Relaxed point defects in Cd7ZnTe8 (F-43m)

Each is one defect in a periodic cell, named by the atoms that it adds and removes. Nearby atoms may have rearranged, and its site needn't be the most stable one. Unless it was free, the lattice is the bulk crystal's, which may come from another functional.

Cu in place of one Zn atom (Cd56CuTe64Zn7, charge -1), relaxed in r2SCAN+rVV10:
128
Lattice="-12.9239 0 12.9239 0 12.9239 12.9239 -12.9239 12.9239 0" pbc="T T T"
Cd 0 -0.001 -0.001
Te -1.617 1.62 1.616
Te -4.848 4.849 1.61
Te -8.078 8.079 1.614
Te -11.307 11.307 1.617
Te -4.846 1.614 4.845
Te -1.612 4.848 4.846
Te -11.311 8.078 4.847
Te -8.076 11.313 4.848
Te -8.01 4.914 4.914
Te -4.912 8.012 4.912
Te -14.47 11.378 4.92
Te -11.376 14.473 4.922
Zn -6.463 6.464 6.462
Cd -9.697 9.697 6.479
Zn -12.924 12.926 6.46
Cd -16.149 16.149 6.478
Te -4.916 4.914 8.009
Te -8.013 8.013 8.012
Te -11.378 11.382 8.013
Te -14.47 14.473 8.016
Te -8.077 1.614 8.077
Te -11.311 4.848 8.076
Te -14.555 8.085 8.08
Te -1.613 8.078 8.077
Te -17.765 11.295 8.077
Te -4.848 11.313 8.076
Te -8.082 14.559 8.083
Te -11.293 17.769 8.08
Cd -9.698 6.479 9.699
Cd -12.914 9.685 9.683
Cd -6.478 9.697 9.698
Cd -16.16 12.927 9.682
Cd -9.683 12.917 9.684
Cd -19.364 16.146 9.699
Cd -12.927 16.163 9.684
Cd -16.15 19.365 9.696
Te -11.306 1.618 11.304
Te -8.075 4.848 11.311
Te -17.767 8.084 11.291
Te -4.846 8.078 11.31
Te -14.538 11.31 11.307
Te -1.618 11.306 11.307
Te -11.308 14.54 11.308
Te -8.083 17.771 11.294
Te -14.472 4.925 11.376
Te -11.379 8.019 11.379
Te -20.926 11.376 11.376
Te -8.014 11.38 11.378
Te -17.828 14.466 11.378
Te -4.924 14.473 11.377
Te -14.469 17.834 11.378
Te -11.38 20.928 11.378
Zn -12.923 6.461 12.924
Cd -16.161 9.685 12.928
Cd -9.682 9.683 12.915
Zn -19.388 12.924 12.923
Cd -12.923 12.922 12.923
Zn -6.461 12.925 12.925
Cd -22.617 16.152 12.949
Cd -16.16 16.159 12.915
Cd -9.685 16.163 12.929
Cd -19.385 19.384 12.946
Zn -12.928 19.388 12.927
Cd -16.153 22.616 12.951
Te -11.376 4.923 14.47
Te -14.472 8.017 14.469
Te -11.308 11.309 14.537
Te -17.834 11.38 14.468
Te -4.922 11.377 14.47
Te -20.929 14.471 14.472
Te -14.539 14.539 14.539
Te -8.017 14.473 14.469
Te -11.381 17.834 14.469
Te -14.475 20.928 14.475
Te -8.08 8.083 14.555
Te -17.765 17.765 14.552
Cd -16.149 6.478 16.149
Cd -6.478 16.15 16.149
Cd -9.697 19.366 16.15
Cd -19.366 9.697 16.15
Cd -12.928 9.682 16.16
Cd -22.619 12.949 16.155
Cd -16.16 12.913 16.162
Cd -9.682 12.926 16.159
Cd -25.817 16.152 16.153
Cd -19.445 16.183 16.186
Cd -12.914 16.158 16.163
Cd -22.576 19.316 16.187
Cd -16.188 19.442 16.193
Cd -19.317 22.58 16.188
Cd -12.949 22.616 16.153
Cd -16.152 25.82 16.151
Te -11.291 8.079 17.762
Te -8.078 11.293 17.764
Te -14.468 11.377 17.833
Te -11.377 14.463 17.829
Te -17.763 14.553 17.766
Te -14.551 17.764 17.768
Te -20.883 17.88 17.886
Te -17.881 20.888 17.883
Cd -22.582 16.189 19.322
Cd -16.187 22.582 19.317
Cd -16.15 9.696 19.367
Cd -19.387 12.946 19.388
Zn -12.924 12.923 19.388
Cd -9.699 16.147 19.365
Cd -25.826 19.385 19.385
Cu -19.383 19.394 19.388
Cd -12.946 19.386 19.387
Cd -22.582 22.58 19.442
Cd -19.386 25.826 19.385
Cd -16.187 16.185 19.451
Te -11.377 11.375 20.924
Te -14.473 14.47 20.93
Te -17.888 17.883 20.887
Te -20.894 20.889 20.892
Cd -16.156 12.949 22.621
Cd -19.323 16.19 22.586
Cd -12.95 16.154 22.618
Cd -16.188 19.323 22.581
Cd -22.587 19.45 22.585
Cd -25.82 22.618 22.617
Cd -19.446 22.584 22.579
Cd -22.617 25.817 22.616
Cd -16.153 16.153 25.818
Cd -19.386 19.386 25.826
Cd -22.618 22.617 25.82

Cu in place of one Zn atom (Cd56CuTe64Zn7, charge +1, atomic moments summing to 1.4 μB), relaxed in r2SCAN+rVV10:
128
Lattice="-12.9239 0 12.9239 0 12.9239 12.9239 -12.9239 12.9239 0" pbc="T T T"
Te -1.613 1.626 1.613
Te -4.843 4.849 1.615
Te -8.077 8.081 1.617
Te -11.306 11.314 1.613
Te -4.844 1.62 4.843
Te -1.616 4.849 4.842
Te -11.305 8.08 4.845
Te -8.077 11.309 4.845
Te -8.007 4.917 4.916
Te -4.912 8.01 4.913
Te -14.471 11.379 4.911
Te -11.374 14.478 4.914
Cd -12.924 6.462 6.465
Zn -6.462 6.466 6.46
Cd -9.688 9.69 6.481
Zn -12.921 12.927 6.465
Cd -6.461 12.925 6.464
Cd -16.155 16.158 6.477
Te -4.916 4.918 8.006
Te -8.009 8.011 8.011
Te -11.375 11.378 8.007
Te -14.474 14.476 8.008
Te -8.078 1.621 8.077
Te -11.306 4.849 8.079
Te -14.548 8.08 8.079
Te -1.616 8.081 8.076
Te -17.771 11.297 8.071
Te -4.844 11.31 8.078
Te -8.074 14.557 8.079
Te -11.302 17.774 8.076
Cd -9.692 6.482 9.693
Cd -12.902 9.686 9.691
Cd -6.479 9.691 9.69
Cd -16.154 12.934 9.688
Cd -9.687 12.905 9.691
Cd -19.363 16.156 9.691
Cd -12.939 16.155 9.691
Cd -16.156 19.366 9.688
Te -11.305 1.62 11.305
Te -8.077 4.849 11.306
Te -17.766 8.078 11.298
Te -4.845 8.081 11.306
Te -14.539 11.307 11.305
Te -1.613 11.313 11.307
Te -11.306 14.543 11.306
Te -8.079 17.774 11.302
Te -14.462 4.92 11.381
Te -11.374 8.014 11.375
Te -20.929 11.375 11.37
Te -8.008 11.377 11.376
Te -17.834 14.471 11.372
Te -4.914 14.474 11.379
Te -14.473 17.842 11.375
Te -11.379 20.938 11.378
Cd -12.922 0.004 12.922
Cd -19.383 6.461 12.922
Zn -12.921 6.468 12.922
Cd -6.462 6.462 12.926
Cd -16.152 9.687 12.94
Cd -9.689 9.687 12.905
Zn -19.38 12.923 12.921
Cd -12.921 12.918 12.924
Zn -6.463 12.925 12.924
Cd -22.615 16.158 12.941
Cd -16.154 16.153 12.905
Cd -9.69 16.155 12.943
Zn -12.926 19.383 12.927
Cd -16.153 22.617 12.938
Te -11.378 4.92 14.464
Te -14.472 8.012 14.47
Te -8.079 8.082 14.546
Te -11.305 11.308 14.538
Te -17.837 11.377 14.469
Te -4.912 11.378 14.472
Te -20.931 14.476 14.469
Te -14.54 14.542 14.541
Te -8.009 14.475 14.473
Te -17.768 17.774 14.546
Te -11.377 17.842 14.474
Te -14.474 20.938 14.474
Cd -16.151 25.835 16.149
Cd -16.154 6.482 16.153
Cd -19.361 9.69 16.157
Cd -12.939 9.687 16.151
Cd -22.613 12.944 16.156
Cd -16.152 12.902 16.157
Cd -9.688 12.936 16.153
Cd -25.822 16.161 16.152
Cd -19.421 16.173 16.17
Cd -12.903 16.153 16.159
Cd -6.479 16.158 16.153
Cd -22.599 19.338 16.163
Cd -16.168 19.424 16.176
Cd -9.688 19.365 16.157
Cd -19.337 22.592 16.168
Cd -12.936 22.616 16.153
Te -11.302 8.077 17.76
Te -8.075 11.299 17.767
Te -14.468 11.375 17.837
Te -11.371 14.471 17.835
Te -17.767 14.553 17.773
Te -14.546 17.772 17.773
Te -20.892 17.902 17.871
Te -17.885 20.884 17.881
Cd -22.594 16.181 19.343
Cd -16.168 22.591 19.338
Cd -12.922 6.463 19.381
Cd -16.155 9.691 19.363
Zn -12.921 12.924 19.381
Cd -6.463 12.92 19.382
Cd -16.168 16.175 19.436
Cd -9.692 16.156 19.364
Cu -19.38 19.385 19.389
Cd -22.599 22.589 19.415
Te -11.372 11.376 20.927
Te -14.467 14.473 20.934
Te -17.872 17.899 20.899
Te -20.895 20.886 20.885
Cd -16.155 12.945 22.616
Cd -19.336 16.179 22.605
Cd -12.942 16.158 22.616
Cd -16.161 19.337 22.606
Cd -22.602 19.428 22.603
Cd -25.827 22.618 22.612
Cd -19.421 22.588 22.594
Cd -22.616 25.828 22.613
Cd -16.152 16.16 25.822
Cd -22.612 22.616 25.828

Cu in place of one Zn atom (Cd56CuTe64Zn7, atomic moments summing to 0.7 μB), relaxed in r2SCAN+rVV10:
128
Lattice="-12.9239 0 12.9239 0 12.9239 12.9239 -12.9239 12.9239 0" pbc="T T T"
Te -1.616 1.623 1.617
Te -4.845 4.849 1.614
Te -8.076 8.08 1.616
Te -11.306 11.312 1.616
Te -4.845 1.618 4.845
Te -1.614 4.848 4.844
Te -11.307 8.08 4.847
Te -8.076 11.312 4.846
Te -8.007 4.915 4.917
Te -4.912 8.013 4.914
Te -14.475 11.378 4.917
Te -11.379 14.471 4.919
Cd -12.933 6.464 6.468
Zn -6.462 6.467 6.463
Cd -9.692 9.696 6.482
Zn -12.925 12.924 6.464
Cd -16.152 16.154 6.478
Te -4.917 4.916 8.008
Te -8.011 8.012 8.013
Te -11.378 11.38 8.012
Te -14.473 14.475 8.013
Te -8.076 1.617 8.078
Te -11.308 4.849 8.079
Te -14.551 8.084 8.082
Te -1.615 8.08 8.077
Te -17.766 11.305 8.079
Te -4.846 11.312 8.077
Te -8.081 14.555 8.083
Te -11.296 17.771 8.075
Cd -9.696 6.482 9.699
Cd -12.909 9.686 9.689
Cd -6.48 9.696 9.694
Cd -16.156 12.934 9.689
Cd -9.686 12.907 9.689
Cd -19.364 16.152 9.696
Cd -12.934 16.156 9.688
Cd -16.155 19.367 9.691
Te -11.304 1.62 11.307
Te -8.077 4.848 11.309
Te -17.765 8.083 11.296
Te -4.846 8.08 11.308
Te -14.539 11.31 11.308
Te -1.615 11.312 11.308
Te -11.307 14.543 11.308
Te -8.075 17.772 11.296
Te -14.469 4.924 11.378
Te -11.378 8.018 11.38
Te -20.928 11.377 11.374
Te -8.012 11.379 11.38
Te -17.832 14.472 11.378
Te -4.918 14.472 11.382
Te -14.472 17.839 11.377
Te -11.37 20.931 11.374
Cd -12.922 0.005 12.925
Zn -12.923 6.464 12.925
Cd -16.156 9.686 12.935
Cd -9.687 9.686 12.912
Zn -19.384 12.924 12.923
Cd -12.923 12.919 12.924
Zn -6.463 12.924 12.927
Cd -22.616 16.157 12.948
Cd -16.16 16.156 12.913
Cd -9.686 16.156 12.936
Cd -19.39 19.387 12.935
Zn -12.927 19.385 12.928
Cd -16.156 22.619 12.944
Te -11.376 4.924 14.47
Te -14.472 8.015 14.471
Te -11.307 11.311 14.539
Te -17.835 11.379 14.469
Te -4.918 11.378 14.475
Te -20.93 14.472 14.469
Te -14.54 14.543 14.541
Te -8.011 14.475 14.473
Te -11.376 17.84 14.473
Te -14.48 20.932 14.481
Te -8.08 8.083 14.552
Te -17.773 17.772 14.554
Cd -16.151 6.481 16.152
Cd -19.363 9.695 16.154
Cd -12.934 9.687 16.156
Cd -22.615 12.949 16.156
Cd -16.157 12.905 16.159
Cd -9.687 12.935 16.156
Cd -25.819 16.157 16.153
Cd -19.437 16.171 16.18
Cd -12.909 16.155 16.162
Cd -6.476 16.155 16.153
Cd -22.59 19.332 16.178
Cd -16.189 19.428 16.193
Cd -9.689 19.368 16.156
Cd -19.335 22.594 16.18
Cd -12.941 22.62 16.157
Cd -16.152 25.829 16.152
Te -11.298 8.082 17.765
Te -8.079 11.305 17.766
Te -14.468 11.378 17.837
Te -11.374 14.471 17.835
Te -17.765 14.551 17.768
Te -14.552 17.771 17.775
Te -20.894 17.882 17.877
Te -17.894 20.906 17.898
Cd -22.591 16.172 19.331
Cd -16.178 22.595 19.339
Cd -16.153 9.695 19.366
Cd -19.387 12.935 19.388
Zn -12.922 12.925 19.386
Cd -16.178 16.172 19.443
Cd -9.694 16.153 19.368
Cd -25.837 19.386 19.382
Cu -19.386 19.381 19.388
Cd -22.59 22.594 19.425
Cd -19.385 25.837 19.385
Te -11.373 11.377 20.928
Te -14.469 14.472 20.935
Te -17.879 17.886 20.897
Te -20.879 20.908 20.883
Cd -16.156 12.948 22.619
Cd -19.328 16.173 22.595
Cd -12.945 16.157 22.62
Cd -16.176 19.333 22.593
Cd -22.585 19.429 22.587
Cd -25.825 22.619 22.615
Cd -19.425 22.596 22.592
Cd -22.615 25.826 22.617
Cd -16.151 16.157 25.822
Cd -19.381 19.387 25.837
Cd -22.612 22.62 25.827
